Computed properties of KSnFI2 (P21/m)

The starting structure is a guess, made by putting other elements into another crystal's structure, and relaxing or resizing it with learned potentials.

Method
Structure relaxed by HSE06+D3 in the program VASP. Relaxed separately: r2SCAN+D3(BJ) (our DFT code) and the machine-learned potential SevenNet-0+D3(BJ).

Computing times, on virtual CPUs of a shared AMD EPYC server
Method | k-points | One run
HSE06+D3 (VASP) | 2×4×2 | not given
r2SCAN+D3(BJ) (our DFT code) | 3×6×3 | 68 s on 1 CPU
r2SCAN+rVV10 (our DFT code) | 3×6×3 | 38 s on 1 CPU
TM (VASP) | 3×6×3 | not given
HISS (our DFT code) | 2×4×2 | 1.8 min on 1 CPU
SevenNet-0+D3(BJ) | n/a | under 1 s on 1 CPU
One run is the wall time to compute the 10-atom cell from scratch, at fixed geometry with those k-points, plus any analysis of its bands, orbitals and charges, which differs between methods. Semilocal runs correct the energies, forces and stresses of HSE06+D3 (VASP) and HISS (our DFT code) for a coarse k-mesh, and a single run's time leaves them out.

Spin-orbit coupling is left out of the properties listed below, though the crystal holds I. The formation energy's elemental references include the I2 molecule. HSE06+D3 (VASP): In tests on layered crystals, this functional mostly had a layer's own lattice within 1%, but put the layers 2 to 3% too far apart. The HSE06+D3 k-mesh is coarse, which can put its gap about 0.05 eV off.

Structure
The crystal is monoclinic (P21/m). Its primitive cell in POSCAR format:
KSnFI2
1.0
8.3781 0 -0.0188
0 4.5179 0
-3.3091 0 8.7281
F K Sn I
2 2 2 4
Direct
0.8152 0.75 0.4025
0.1848 0.25 0.5975
0.1585 0.75 0.4198
0.8415 0.25 0.5802
0.642 0.75 0.1771
0.358 0.25 0.8229
0.119 0.75 0.8673
0.881 0.25 0.1327
0.5596 0.75 0.7152
0.4404 0.25 0.2848

Stability
At 0 K, rVV10 in our DFT code finds no imaginary vibration at the zone centre.

Properties
Property | Method and value
Band gap (eV) | HSE06+D3 gives 3.35, r2SCAN+D3(BJ) gives 2.96
Formation energy (eV/atom) | r2SCAN+D3(BJ) gives −1.747, SevenNet-0+D3(BJ) gives −1.681
Volume per atom (Å³) | HSE06+D3 gives 33.01, r2SCAN+D3(BJ) gives 31.77, SevenNet-0+D3(BJ) gives 31.86
Bulk modulus (GPa) | SevenNet-0+D3(BJ) gives 12
Harmonic-mean hole mass (m_e) | r2SCAN+D3(BJ) gives 1.10
Shear modulus (GPa) | SevenNet-0+D3(BJ) gives 6

In HSE06+D3 the valence edge is mainly I p; the conduction edge is mainly Sn p.